Relaxed structures: P-4m2 InGaSb2(112) [zincblende (110)] on I41/amd ZrSiO4(110)

1 cell of InGaSb2(112) on 2 of ZrSiO4(110), with [1-10] along [001]; the film is strained by +4.2% and −4.7% in the plane and +1.0% along its normal. The learned potential PET-MAD placed the film on the substrate, for up to three pairs of terminations. DFT then relaxed up to 6 Å on each side of the interface, with the rest of the substrate held and the rest of the film rigid, and the same atoms of each slab alone.

The strained slab of P-4m2 InGaSb2(112) [zincblende (110)] alone (10 Ga, 10 In and 20 Sb atoms), relaxed in r2SCAN+rVV10:
40
Lattice="3.233 5.0422 0 -7.8639 5.0422 0 0 0 34.56" pbc="T T F"
Sb -4.128 5.951 6.739
Sb -0.549 3.396 6.891
In -5.641 8.234 7.528
Ga -1.62 5.735 7.644
In -5.002 4.895 9.225
Ga -1.039 2.369 9.31
Sb -0.507 7.386 9.353
Sb -4.61 9.977 9.456
Sb -0.19 3.586 11.541
In -1.481 6.106 11.657
Sb -4.305 6.178 11.656
Ga -5.358 8.656 11.651
Sb -4.485 9.902 13.822
In -1.114 2.345 13.89
Ga -5.025 4.903 13.889
Sb -0.706 7.482 13.957
Sb -4.167 6.14 16.084
Sb -0.389 3.721 16.219
Ga -1.475 6.184 16.151
In -5.428 8.669 16.152
Sb -0.616 7.421 18.346
Ga -1.157 2.423 18.413
In -5.11 4.907 18.415
Sb 3.162 5.002 18.481
Sb -0.299 3.66 20.608
In -1.559 6.188 20.677
Sb -4.384 6.282 20.743
Ga -5.47 8.746 20.675
In -1.242 2.427 22.939
Ga -5.152 4.985 22.937
Sb -4.612 9.983 22.87
Sb -0.833 7.563 23.005
Sb -4.264 6.241 25.111
Sb -0.46 3.83 25.23
In 2.379 3.763 25.301
Ga -1.567 6.286 25.256
Ga -1.5 2.121 26.932
In -5.431 4.568 27.02
Sb -0.838 7.19 27.661
Sb 2.96 4.967 27.815
